Relaxed crystal structures

BaSm2FeS5 (I4/mcm), relaxed in r2SCAN:
{"group": "I4/mcm", "cell": {"a": 7.808, "c": 13.451}, "sites": [["Ba", "4a", 0, 0, 0.25], ["Sm", "8h", 0.162, 0.662, 0], ["Fe", "4b", 0, 0.5, 0.25], ["S", "4c", 0, 0, 0], ["S", "16l", 0.1483, 0.6483, 0.3658]]}

SrSm2FeS5 (I4/mcm), relaxed in r2SCAN:
{"group": "I4/mcm", "cell": {"a": 7.733, "c": 13.31}, "sites": [["Sr", "4a", 0, 0, 0.25], ["Sm", "8h", 0.1609, 0.6609, 0], ["Fe", "4b", 0, 0.5, 0.25], ["S", "4c", 0, 0, 0], ["S", "16l", 0.1521, 0.6521, 0.3632]]}

SrSm2FeSe5 (I4/mcm), relaxed in r2SCAN:
{"group": "I4/mcm", "cell": {"a": 8.05, "c": 13.983}, "sites": [["Sr", "4a", 0, 0, 0.25], ["Sm", "8h", 0.1581, 0.6581, 0], ["Fe", "4b", 0, 0.5, 0.25], ["Se", "4c", 0, 0, 0], ["Se", "16l", 0.1541, 0.6541, 0.3634]]}

CaSm2FeS5 (I4/mcm), relaxed in r2SCAN:
{"group": "I4/mcm", "cell": {"a": 7.672, "c": 13.191}, "sites": [["Ca", "4a", 0, 0, 0.25], ["Sm", "8h", 0.1599, 0.6599, 0], ["Fe", "4b", 0, 0.5, 0.25], ["S", "4c", 0, 0, 0], ["S", "16l", 0.1553, 0.6553, 0.3608]]}

BaSm2FeTe5 (I4/mcm), relaxed in r2SCAN:
{"group": "I4/mcm", "cell": {"a": 8.676, "c": 15.248}, "sites": [["Ba", "4a", 0, 0, 0.25], ["Sm", "8h", 0.1535, 0.6535, 0], ["Fe", "4b", 0, 0.5, 0.25], ["Te", "4c", 0, 0, 0], ["Te", "16l", 0.1525, 0.6525, 0.3662]]}

BaHo2FeS5 (I4/mcm), relaxed in r2SCAN:
{"group": "I4/mcm", "cell": {"a": 7.649, "c": 13.389}, "sites": [["Ba", "4a", 0, 0, 0.25], ["Ho", "8h", 0.1622, 0.6622, 0], ["Fe", "4b", 0, 0.5, 0.25], ["S", "4c", 0, 0, 0], ["S", "16l", 0.1483, 0.6483, 0.369]]}
